Relaxed structures: Fm-3m Li2S(111) on F-43m GaAs(111)B

4 cells of Li2S(111) on 4 of GaAs(111)B, with [01-1] along [10-1]; the film is strained by −0.2% and −0.2% in the plane and +0.2% along its normal. The learned potential PET-MAD placed the film on the substrate, for up to three pairs of terminations. DFT then relaxed up to 6 Å on each side of the interface, with the rest of the substrate held and the rest of the film rigid, and the same atoms of each slab alone.

The interface (28 As, 28 Ga, 48 Li and 24 S atoms), relaxed in r2SCAN+rVV10:
128
Lattice="7.9899 0 0 -3.9949 6.9194 0 0 0 53.76" pbc="T T F"
Ga 3.992 2.481 6.677
Ga -2.154 5.673 6.677
Ga 2.153 5.671 6.673
As -0.003 0.291 6.761
As -1.746 3.308 6.759
As 1.741 3.31 6.758
As 0 6.915 6.821
Ga 0.002 0.004 9.242
Ga -1.991 3.454 9.242
Ga 1.993 3.455 9.239
Ga 0.003 6.918 9.317
As 1.993 1.155 10.106
As 6.001 1.155 10.107
As 0.002 4.604 10.106
As 3.996 4.611 10.096
Ga 1.998 1.153 12.543
Ga 5.992 1.153 12.543
Ga 0 4.613 12.543
Ga 3.995 4.613 12.543
As 0 2.307 13.359
As 3.995 2.307 13.359
As -1.998 5.766 13.359
As 1.998 5.766 13.359
Ga 0 2.307 15.805
Ga 3.995 2.307 15.805
Ga -1.998 5.766 15.805
Ga 1.998 5.766 15.805
As 0 0 16.621
As 3.995 0 16.621
As -1.997 3.46 16.621
As 1.997 3.46 16.621
Ga 0 0 19.067
Ga 3.995 0 19.067
Ga -1.997 3.46 19.067
Ga 1.997 3.46 19.067
As 1.998 1.153 19.882
As 5.992 1.153 19.882
As 0 4.613 19.882
As 3.995 4.613 19.882
Ga 1.998 1.153 22.329
Ga 5.992 1.153 22.329
Ga 0 4.613 22.329
Ga 3.995 4.613 22.329
As 0 2.301 23.083
As -2.003 5.769 23.079
As 2.002 5.769 23.084
As 3.993 2.307 23.303
Ga -0.005 2.178 25.492
Ga -2.099 5.822 25.49
Ga 2.104 5.831 25.492
Ga 3.978 2.313 25.889
As -1.874 3.526 26.417
As 1.845 3.545 26.429
As 0.002 6.775 26.417
As -3.989 6.914 26.546
Ga -0.024 4.623 27.773
Li 3.995 6.915 29.126
Li 4 0.251 29.169
Li 2.208 3.333 29.175
Li 5.774 3.323 29.171
S -0.001 4.608 30.026
S 2.006 1.153 30.098
S 5.987 1.151 30.105
S 3.995 4.598 30.098
Li 0 2.219 30.873
Li -2.068 5.801 30.871
Li 2.068 5.801 30.874
Li 3.995 2.301 30.981
Li 2.009 1.151 32.532
Li 5.984 1.151 32.534
Li 3.997 4.594 32.532
Li 0.001 4.605 32.629
S 0.001 2.307 33.351
S 3.996 2.299 33.397
S -1.99 5.755 33.35
S 1.991 5.754 33.351
Li 1.998 3.452 34.189
Li 5.992 3.452 34.189
Li 0 6.912 34.189
Li 3.995 6.912 34.189
Li 0 2.299 35.826
Li 3.995 2.299 35.826
Li -1.998 5.759 35.826
Li 1.998 5.759 35.826
S 1.998 3.452 36.645
S 5.992 3.452 36.645
S 0 6.912 36.645
S 3.995 6.912 36.645
Li 1.998 1.146 37.463
Li 5.992 1.146 37.463
Li 0 4.606 37.463
Li 3.995 4.606 37.463
Li 1.998 3.452 39.101
Li 5.992 3.452 39.101
Li 0 6.912 39.101
Li 3.995 6.912 39.101
S 1.998 1.146 39.919
S 5.992 1.146 39.919
S 0 4.606 39.919
S 3.995 4.606 39.919
Li 0 2.299 40.738
Li 3.995 2.299 40.738
Li -1.998 5.759 40.738
Li 1.998 5.759 40.738
Li 1.998 1.146 42.375
Li 5.992 1.146 42.375
Li 0 4.606 42.375
Li 3.995 4.606 42.375
S -0.001 2.297 43.175
S 3.994 2.297 43.175
S -1.998 5.757 43.175
S 1.997 5.757 43.175
Li 1.998 3.45 44.005
Li 5.993 3.45 44.005
Li 0.001 6.91 44.005
Li 3.996 6.91 44.005
Li -0.001 2.305 45.615
Li 3.994 2.305 45.615
Li -1.999 5.765 45.615
Li 1.996 5.765 45.615
S 1.998 3.454 46.471
S 5.993 3.454 46.471
S 0 6.914 46.471
S 3.995 6.914 46.471
Li 1.998 1.147 47.14
Li 5.993 1.147 47.14
Li 0 4.607 47.14
Li 3.995 4.607 47.14

The strained slab of Fm-3m Li2S(111) alone (48 Li and 24 S atoms), relaxed in r2SCAN+rVV10:
72
Lattice="7.9899 0 0 -3.9949 6.9194 0 0 0 30.72" pbc="T T F"
Li -1.991 3.448 6.509
Li 2.005 3.448 6.509
Li -3.987 6.908 6.516
Li 0.007 6.908 6.508
S 2.005 1.141 7.174
S 5.999 1.141 7.174
S 0.008 4.601 7.173
S 4.002 4.601 7.175
Li 0.006 2.295 8.02
Li 4.001 2.294 8.023
Li -1.991 5.754 8.02
Li 2.003 5.754 8.021
Li 2.002 1.139 9.632
Li 5.998 1.14 9.632
Li 0.005 4.6 9.632
Li 4 4.6 9.632
S 0.004 2.293 10.461
S 3.999 2.293 10.461
S -1.994 5.753 10.461
S 2.001 5.753 10.461
Li 2 3.446 11.261
Li 5.995 3.446 11.261
Li 0.003 6.906 11.261
Li 3.998 6.906 11.261
Li 0.003 2.293 12.898
Li 3.998 2.293 12.898
Li -1.995 5.753 12.898
Li 2 5.753 12.898
S 2 3.446 13.717
S 5.995 3.446 13.717
S 0.003 6.906 13.717
S 3.998 6.906 13.717
Li 2 1.14 14.535
Li 5.995 1.14 14.535
Li 0.003 4.599 14.535
Li 3.997 4.599 14.535
Li 2 3.446 16.172
Li 5.995 3.446 16.172
Li 0.003 6.906 16.172
Li 3.998 6.906 16.172
S 2 1.14 16.991
S 5.995 1.14 16.991
S 0.003 4.599 16.991
S 3.997 4.599 16.991
Li 0.003 2.293 17.81
Li 3.998 2.293 17.81
Li -1.995 5.753 17.81
Li 2 5.753 17.81
Li 2 1.14 19.447
Li 5.995 1.14 19.447
Li 0.003 4.599 19.447
Li 3.997 4.599 19.447
S 0.002 2.291 20.247
S 3.997 2.291 20.247
S -1.996 5.751 20.247
S 1.999 5.751 20.247
Li 2.001 3.443 21.076
Li 5.996 3.443 21.076
Li 0.003 6.903 21.076
Li 3.998 6.903 21.076
Li 0.001 2.299 22.687
Li 3.996 2.299 22.687
Li -1.996 5.759 22.687
Li 1.999 5.759 22.687
S 2 3.448 23.543
S 5.995 3.448 23.543
S 0.003 6.907 23.543
S 3.998 6.907 23.543
Li 2 1.141 24.212
Li 5.995 1.141 24.212
Li 0.003 4.601 24.212
Li 3.998 4.601 24.212

The interface (28 As, 28 Ga, 48 Li and 24 S atoms), relaxed in r2SCAN+rVV10:
128
Lattice="7.9899 0 0 -3.9949 6.9194 0 0 0 56" pbc="T T F"
As -2.003 5.761 6.587
Ga -2.003 3.704 8.145
Ga -3.782 6.794 8.153
Ga -0.223 6.79 8.155
As 5.984 1.148 8.674
Ga 1.994 3.463 9.028
As 1.994 1.129 9.293
As -0.03 4.619 9.293
As 4.017 4.624 9.296
Ga 5.992 1.155 11.391
Ga 1.997 1.166 11.714
Ga 0.011 4.606 11.714
Ga 3.985 4.607 11.718
As 0 2.307 12.449
As 3.995 2.307 12.449
As -1.998 5.766 12.449
As 1.998 5.766 12.449
Ga 0 2.307 14.895
Ga 3.995 2.307 14.895
Ga -1.998 5.766 14.895
Ga 1.998 5.766 14.895
As 0 0 15.711
As 3.995 0 15.711
As -1.997 3.46 15.711
As 1.997 3.46 15.711
Ga 0 0 18.157
Ga 3.995 0 18.157
Ga -1.997 3.46 18.157
Ga 1.997 3.46 18.157
As 1.998 1.153 18.973
As 5.992 1.153 18.973
As 0 4.613 18.973
As 3.995 4.613 18.973
Ga 1.998 1.153 21.419
Ga 5.992 1.153 21.419
Ga 0 4.613 21.419
Ga 3.995 4.613 21.419
As 0 2.307 22.234
As 3.995 2.307 22.234
As -1.998 5.766 22.234
As 1.998 5.766 22.234
Ga -0.007 2.292 24.677
Ga 3.988 2.313 24.701
Ga -2.016 5.78 24.678
Ga 2.009 5.784 24.677
As -0.003 0.004 25.464
As -1.974 3.481 25.505
As 1.958 3.485 25.499
As -0.004 6.893 25.505
Ga -0.003 0.005 27.887
Ga 3.988 0.502 27.894
Ga 2.426 3.216 27.883
Ga 5.557 3.219 27.894
As 1.919 1.128 28.944
As 6.062 1.116 28.945
As 3.98 4.699 28.943
Li 1.994 1.195 31.653
Li 5.962 1.191 31.653
Li -0.015 4.642 31.737
Li 3.974 4.625 31.654
S -0.015 2.34 32.396
S 3.979 2.335 32.421
S -2.01 5.793 32.388
S 1.978 5.793 32.397
Li -0.016 0.029 33.217
Li 3.98 0.038 33.234
Li 1.99 3.484 33.238
Li 5.969 3.484 33.234
Li -0.018 2.336 34.849
Li -2.017 5.797 34.847
Li 1.981 5.797 34.849
Li 3.977 2.337 34.866
S -0.017 0.03 35.692
S 3.977 0.029 35.698
S -2.014 3.491 35.698
S 1.979 3.49 35.7
Li 1.981 1.183 36.512
Li 5.976 1.183 36.512
Li -0.017 4.643 36.512
Li 3.978 4.643 36.512
Li -0.017 0.03 38.15
Li 3.978 0.03 38.15
Li -2.014 3.489 38.15
Li 1.981 3.489 38.15
S 1.981 1.183 38.968
S 5.976 1.183 38.968
S -0.017 4.643 38.968
S 3.978 4.643 38.968
Li -0.017 2.336 39.787
Li 3.978 2.336 39.787
Li -2.014 5.796 39.787
Li 1.981 5.796 39.787
Li 1.981 1.183 41.424
Li 5.976 1.183 41.424
Li -0.017 4.643 41.424
Li 3.978 4.643 41.424
S -0.017 2.336 42.242
S 3.978 2.336 42.242
S -2.014 5.796 42.242
S 1.981 5.796 42.242
Li -0.017 0.03 43.061
Li 3.978 0.03 43.061
Li -2.014 3.489 43.061
Li 1.981 3.489 43.061
Li -0.017 2.336 44.698
Li 3.978 2.336 44.698
Li -2.014 5.796 44.698
Li 1.981 5.796 44.698
S 3.977 0.028 45.498
S 7.972 0.028 45.498
S 1.98 3.488 45.498
S 5.975 3.488 45.498
Li 1.981 1.18 46.328
Li 5.976 1.18 46.328
Li -0.016 4.64 46.328
Li 3.979 4.64 46.328
Li -0.018 0.036 47.939
Li 3.977 0.036 47.939
Li -2.015 3.496 47.939
Li 1.979 3.496 47.939
S 1.981 1.185 48.794
S 5.976 1.185 48.794
S -0.017 4.644 48.794
S 3.978 4.644 48.794
Li -0.017 2.338 49.463
Li 3.978 2.338 49.463
Li -2.014 5.798 49.463
Li 1.981 5.798 49.463
